Relaxed structures: Pnma YScO3(100) on Fm-3m CaF2(110)

1 cell of YScO3(100) on 2 of CaF2(110), with [001] along [001]; the film is strained by +0.2% and −2.7% in the plane and +1.0% along its normal. The learned potential PET-MAD placed the film on the substrate, for up to three pairs of terminations. DFT then relaxed up to 6 Å on each side of the interface, with the rest of the substrate held and the rest of the film rigid, and the same atoms of each slab alone.

The strained slab of Pnma YScO3(100) alone (42 O, 14 Sc and 14 Y atoms), relaxed in r2SCAN+rVV10:
70
Lattice="0 5.4269 0 -7.6747 0 0 0 0 32" pbc="T T F"
O -3.712 0.735 6.545
O -0.172 0.736 6.545
O -1.943 3.584 6.936
Y -5.779 1.392 7.197
Sc -3.739 4.36 7.415
Sc -0.147 4.36 7.414
Y -1.942 1.55 7.601
O -5.78 4.685 7.554
O -7.199 2.603 8.507
O -4.361 2.602 8.508
O -3.385 5.205 9.183
O -0.504 5.207 9.182
Y -5.779 4.066 9.832
O -1.943 2.219 9.863
Sc -3.844 1.516 10.229
Sc -0.042 1.516 10.226
O -5.78 0.795 10.478
Y -1.944 4.294 10.643
O -7.198 3.169 11.359
O -4.367 3.169 11.36
O -3.356 0.466 12.011
O -0.514 0.466 12.014
Y -5.788 1.57 12.731
O -1.947 3.489 12.778
Sc -3.863 4.198 13.114
Sc -0.025 4.197 13.114
Y -1.936 1.399 13.494
O -5.78 4.903 13.45
O -7.211 2.498 14.211
O -4.368 2.502 14.215
O -3.374 5.213 14.902
O -0.531 5.213 14.899
Y -5.774 4.109 15.62
O -1.942 2.189 15.664
Sc -3.862 1.483 15.999
Sc -0.023 1.482 15.998
O -5.783 0.775 16.335
Y -1.952 4.284 16.381
O -7.19 3.176 17.105
O -4.351 3.181 17.099
O -3.356 0.466 17.783
O -0.514 0.466 17.786
Y -5.788 1.57 18.503
O -1.947 3.489 18.55
Sc -3.863 4.198 18.886
Sc -0.025 4.197 18.886
O -5.78 4.903 19.222
Y -1.936 1.399 19.266
O -7.211 2.498 19.983
O -4.368 2.502 19.987
O -3.357 5.226 20.633
O -0.53 5.225 20.633
Y -5.781 4.098 21.362
O -1.946 2.17 21.506
Sc -3.882 1.449 21.766
Sc -0.008 1.448 21.771
O -5.783 0.747 22.136
Y -1.946 4.33 22.161
O -7.219 3.183 22.816
O -4.345 3.183 22.818
O -3.361 0.361 23.482
O -0.53 0.358 23.48
Y -5.781 1.41 24.404
O -1.945 3.692 24.427
Sc -7.581 4.025 24.583
Sc -3.983 4.027 24.583
Y -1.945 1.567 24.79
O -5.782 4.8 25.06
O -7.554 2.221 25.456
O -4.006 2.221 25.456
